Relaxed structures from a DFT study of N on O's site next to interstitial H in InGaZnO4 (P2/m); Ga and Zn ordered in rows

They can include metastable forms, forms that only their symmetry keeps from distorting, and reference structures, such as a clean host or a free molecule. Many lattices were held, and may come from another functional. Learned potentials proposed many of the starting structures, and made any amorphous part.

A supercell with the defect (12 Ga, 1 H, 12 In, 1 N, 47 O and 12 Zn atoms), relaxed in r2SCAN:
85
Lattice="1.6403 4.7527 -8.5799 1.5974 -6.6892 -8.6074 -9.9304 5.6838 -0.0275" pbc="T T T"
Ga -1.741 0.891 -17.163
O -0.119 -0.065 -16.961
O -4.991 2.798 -16.861
O -1.756 0.892 -15.028
O -6.627 3.788 -14.943
Ga -5.007 2.826 -14.746
Zn -0.055 -0.024 -14.626
O -3.344 -0.062 -12.808
O -5.014 2.843 -12.803
O -6.666 5.66 -12.778
O 1.607 -2.86 -12.658
O -0.039 -0.011 -12.648
O -1.677 2.839 -12.644
In -5.024 0.904 -11.826
In -0.062 -1.93 -11.643
In -1.708 0.921 -11.628
In 1.609 0.932 -11.638
In -6.677 3.761 -11.65
In -3.351 3.765 -11.611
O -0.083 -3.845 -10.63
O -5.031 -1.009 -10.58
O -1.737 -0.999 -10.63
O -3.401 1.837 -10.65
O -6.681 1.858 -10.578
O -5.033 4.705 -10.62
O -6.679 7.559 -10.637
O 1.598 -0.964 -10.501
O -0.033 1.884 -10.497
O -1.676 4.734 -10.493
H -4.901 0.981 -9.547
Zn -0.062 -3.825 -8.651
Zn -1.719 -0.98 -8.65
Zn -6.643 7.567 -8.667
Ga -5.029 -1.018 -8.584
Ga 1.591 -0.975 -8.56
Ga -6.697 1.858 -8.581
Zn -3.299 1.896 -8.576
Ga -0.03 1.891 -8.556
Zn -5.004 4.704 -8.64
Ga -1.674 4.745 -8.551
N -5.037 0.899 -8.547
O -3.416 -1.984 -8.388
O -6.73 3.739 -8.384
O -8.35 6.595 -8.365
O -0.016 -1.897 -8.258
O -8.303 0.94 -8.285
O -1.622 0.95 -8.257
O -3.278 3.824 -8.259
O -0.062 3.773 -8.35
O -4.948 6.65 -8.255
O -5.043 -0.983 -6.442
O -6.674 1.818 -6.432
O -0.063 1.879 -6.411
O -8.346 4.686 -6.444
O -1.707 4.731 -6.405
O 0.014 -3.796 -6.306
O -1.642 -0.942 -6.313
O -3.275 1.913 -6.297
O -4.933 4.749 -6.334
O -6.57 7.62 -6.28
Ga -0.025 -1.913 -6.115
Ga -8.299 0.916 -6.141
Ga -1.655 0.94 -6.1
Zn -6.644 3.762 -6.058
Ga -3.309 3.802 -6.102
Zn -8.292 6.626 -6.092
Ga -4.954 6.638 -6.142
Zn -3.352 -1.928 -6.044
Zn -4.977 0.929 -5.993
Zn -0.001 3.812 -6.025
O -0.026 -1.914 -4.171
O -1.669 0.939 -4.162
O -3.325 3.791 -4.164
O -6.613 3.771 -4.082
O -8.291 6.63 -4.112
O -4.958 0.929 -4.037
In -6.644 1.867 -3.055
In -8.285 4.725 -3.071
In -1.671 -0.966 -3.042
In -3.319 1.888 -3.03
In -0.005 1.906 -3.036
In -4.978 4.734 -3.043
O -0.023 -0.015 -2.022
O -4.98 2.828 -1.917
Zn -9.92 5.692 -0.07

A supercell with the defect (12 Ga, 1 H, 12 In, 1 N, 47 O and 12 Zn atoms), relaxed in HSE06:
85
Lattice="1.6403 4.7527 -8.5799 1.5974 -6.6892 -8.6074 -9.9304 5.6838 -0.0275" pbc="T T T"
O -0.128 -0.073 -16.969
O -4.988 2.802 -16.865
O -1.76 0.889 -15.023
O -6.62 3.794 -14.935
Ga -5.005 2.828 -14.739
Zn -0.055 -0.025 -14.619
O -3.348 -0.061 -12.801
O -5.016 2.84 -12.798
O -6.668 5.659 -12.771
O 1.607 -2.86 -12.647
O -0.039 -0.01 -12.636
O -1.678 2.839 -12.631
In -5.024 0.904 -11.826
In -0.062 -1.931 -11.643
In -1.709 0.92 -11.627
In 1.609 0.932 -11.638
In -6.677 3.76 -11.65
In -3.352 3.764 -11.612
O -3.403 1.836 -10.66
O -0.084 -3.846 -10.642
O -5.03 -1.008 -10.585
O -1.737 -1 -10.642
O -6.679 1.858 -10.586
O -5.033 4.705 -10.633
O -6.679 7.558 -10.649
O 1.6 -0.964 -10.508
O -0.032 1.885 -10.505
O -1.676 4.734 -10.501
H -4.903 0.98 -9.547
Zn -0.063 -3.826 -8.659
Zn -1.718 -0.98 -8.657
Zn -6.644 7.568 -8.674
Ga -5.031 -1.021 -8.589
Ga 1.589 -0.978 -8.57
Ga -6.7 1.857 -8.588
Zn -3.3 1.897 -8.58
Ga -0.034 1.887 -8.567
Zn -5.004 4.706 -8.648
Ga -1.679 4.74 -8.561
Ga -3.341 7.578 -8.565
N -5.046 0.893 -8.549
O -3.423 -1.99 -8.397
O -6.737 3.735 -8.393
O -0.071 3.766 -8.358
O -0.01 -1.895 -8.265
O -8.298 0.943 -8.291
O 1.572 0.906 -8.347
O -1.618 0.953 -8.264
O -3.274 3.826 -8.266
O -4.944 6.654 -8.26
O -5.047 -0.988 -6.436
O -6.68 1.818 -6.425
O -0.067 1.876 -6.405
O -8.349 4.683 -6.439
O -1.712 4.728 -6.398
O 0.022 -3.79 -6.299
O -1.633 -0.936 -6.305
O -3.266 1.919 -6.29
O -4.924 4.756 -6.326
O -6.564 7.625 -6.275
Ga -0.02 -1.91 -6.107
Ga -8.296 0.919 -6.133
Ga -1.651 0.942 -6.091
Ga -3.306 3.805 -6.092
Zn -8.293 6.626 -6.086
Ga -4.951 6.642 -6.134
Zn -3.351 -1.929 -6.035
Zn -4.977 0.928 -5.988
Zn -6.643 3.764 -6.049
Zn -0.003 3.811 -6.018
O -0.027 -1.915 -4.164
O -1.67 0.939 -4.155
O -3.328 3.791 -4.157
O -6.613 3.772 -4.069
O -8.289 6.631 -4.101
O -4.959 0.929 -4.028
In -6.644 1.867 -3.056
In -8.285 4.726 -3.07
In -1.67 -0.966 -3.043
In -3.32 1.887 -3.03
In -0.004 1.906 -3.035
In -4.979 4.735 -3.042
O -0.024 -0.016 -2.033
O -4.979 2.827 -1.924
Zn 0.009 0.009 -0.049

A supercell with the defect (12 Ga, 1 H, 12 In, 1 N, 47 O and 12 Zn atoms), relaxed in PBEsol:
85
Lattice="1.6403 4.7527 -8.5799 1.5974 -6.6892 -8.6074 -9.9304 5.6838 -0.0275" pbc="T T T"
Ga -1.741 0.893 -17.164
O -0.117 -0.065 -16.957
O -4.99 2.799 -16.86
O -1.754 0.895 -15.03
O -6.63 3.787 -14.947
Ga -5.005 2.828 -14.746
Zn -0.057 -0.025 -14.626
O -3.341 -0.063 -12.808
O -5.012 2.847 -12.803
O -6.665 5.66 -12.776
O 1.606 -2.86 -12.661
O -0.04 -0.01 -12.65
O -1.678 2.839 -12.644
In -5.025 0.904 -11.839
In -0.062 -1.93 -11.643
In -1.709 0.921 -11.626
In 1.609 0.932 -11.638
In -6.677 3.76 -11.649
In -3.35 3.763 -11.605
O -0.081 -3.844 -10.626
O -5.032 -1.007 -10.584
O -1.736 -0.999 -10.627
O -3.404 1.834 -10.647
O -6.679 1.857 -10.583
O -5.034 4.705 -10.615
O -6.68 7.559 -10.635
O 1.598 -0.964 -10.502
O -0.034 1.883 -10.498
O -1.676 4.733 -10.492
H -4.899 0.983 -9.577
Zn -0.061 -3.825 -8.65
Zn -6.643 7.57 -8.668
Ga -5.028 -1.013 -8.585
Zn -1.718 -0.979 -8.649
Ga 1.593 -0.977 -8.562
N -5.035 0.9 -8.56
Ga -6.693 1.856 -8.581
Zn -3.306 1.894 -8.569
Ga -0.032 1.889 -8.557
Zn -5.003 4.706 -8.638
Ga -1.674 4.743 -8.551
O -3.414 -1.981 -8.386
O -6.726 3.738 -8.382
O -8.347 6.596 -8.361
O -0.017 -1.898 -8.256
O -8.302 0.94 -8.284
O -1.626 0.949 -8.255
O -3.28 3.821 -8.257
O -0.058 3.773 -8.346
O -4.951 6.651 -8.254
O -5.041 -0.978 -6.444
O -6.669 1.817 -6.433
O -0.063 1.88 -6.412
O -8.343 4.685 -6.446
O -1.706 4.732 -6.405
O 0.013 -3.798 -6.308
O -1.645 -0.943 -6.315
O -3.281 1.91 -6.297
O -4.936 4.749 -6.338
O -6.573 7.621 -6.278
Ga -0.024 -1.913 -6.114
Ga -8.297 0.916 -6.14
Ga -1.656 0.939 -6.097
Zn -6.644 3.76 -6.057
Ga -3.309 3.802 -6.099
Zn -8.294 6.625 -6.095
Ga -4.954 6.64 -6.142
Zn -3.354 -1.927 -6.041
Zn -4.978 0.928 -5.982
Zn -0.003 3.81 -6.025
O -0.025 -1.914 -4.17
O -1.669 0.939 -4.158
O -3.325 3.791 -4.162
O -6.613 3.769 -4.084
O -8.295 6.627 -4.119
O -4.958 0.927 -4.033
In -6.644 1.866 -3.052
In -8.285 4.726 -3.071
In -1.67 -0.966 -3.041
In -3.318 1.888 -3.026
In -0.004 1.906 -3.035
In -4.979 4.734 -3.042
O -0.022 -0.015 -2.019
O -4.98 2.828 -1.917
Zn -9.918 5.693 -0.071

A supercell with the defect (12 Ga, 1 H, 12 In, 1 N, 47 O and 12 Zn atoms), relaxed in RPBE:
85
Lattice="1.6403 4.7527 -8.5799 1.5974 -6.6892 -8.6074 -9.9304 5.6838 -0.0275" pbc="T T T"
O -0.117 -0.064 -16.96
O -4.992 2.797 -16.865
O -1.755 0.895 -15.025
O -6.629 3.788 -14.943
Ga -5.005 2.829 -14.743
Zn -0.056 -0.023 -14.629
O -3.337 -0.065 -12.806
O -5.01 2.851 -12.802
O -6.665 5.66 -12.777
O 1.608 -2.861 -12.662
O -0.041 -0.01 -12.653
O -1.679 2.838 -12.646
In -5.026 0.904 -11.835
In -0.062 -1.93 -11.644
In -1.709 0.921 -11.624
In 1.609 0.932 -11.64
In -6.677 3.76 -11.648
In -3.35 3.763 -11.603
O -0.082 -3.845 -10.624
O -5.034 -1.004 -10.581
O -1.736 -1.001 -10.623
O -3.405 1.833 -10.641
O -6.677 1.854 -10.58
O -5.035 4.706 -10.613
O -6.681 7.559 -10.634
O 1.597 -0.965 -10.503
O -0.033 1.883 -10.499
O -1.676 4.733 -10.493
H -4.903 0.981 -9.562
Zn -6.643 7.567 -8.667
Zn -0.063 -3.824 -8.648
Ga -5.03 -1.013 -8.586
Zn -1.722 -0.98 -8.646
Ga 1.591 -0.977 -8.565
N -5.035 0.9 -8.554
Ga -6.693 1.855 -8.583
Zn -3.304 1.895 -8.572
Ga -0.031 1.89 -8.56
Zn -5.006 4.703 -8.637
Ga -1.673 4.743 -8.552
Ga -3.34 7.58 -8.558
O -3.416 -1.982 -8.391
O -6.727 3.738 -8.387
O -8.346 6.596 -8.367
O -0.018 -1.896 -8.261
O -8.303 0.939 -8.29
O -1.624 0.949 -8.262
O -3.28 3.823 -8.264
O -0.057 3.774 -8.35
O -4.952 6.649 -8.259
O -5.041 -0.978 -6.442
O -6.669 1.818 -6.43
O -0.061 1.88 -6.407
O -8.342 4.686 -6.44
O -1.705 4.732 -6.399
O 0.013 -3.797 -6.306
O -1.647 -0.944 -6.312
O -3.278 1.912 -6.295
O -4.937 4.747 -6.333
O -6.572 7.621 -6.272
Ga -0.025 -1.912 -6.114
Ga -8.297 0.917 -6.139
Ga -1.654 0.94 -6.097
Zn -6.644 3.76 -6.058
Ga -3.309 3.804 -6.097
Zn -8.291 6.626 -6.097
Ga -4.953 6.638 -6.139
Zn -3.355 -1.927 -6.042
Zn -4.974 0.931 -5.993
Zn 0 3.811 -6.026
O -0.026 -1.914 -4.171
O -1.669 0.94 -4.16
O -3.325 3.791 -4.161
O -6.612 3.771 -4.086
O -8.297 6.627 -4.12
O -4.958 0.927 -4.039
In -6.644 1.866 -3.055
In -8.285 4.725 -3.071
In -1.671 -0.966 -3.043
In -3.319 1.888 -3.028
In -0.005 1.906 -3.034
In -4.979 4.734 -3.039
O -0.023 -0.016 -2.017
O -4.982 2.826 -1.917
Zn -9.918 5.693 -0.071
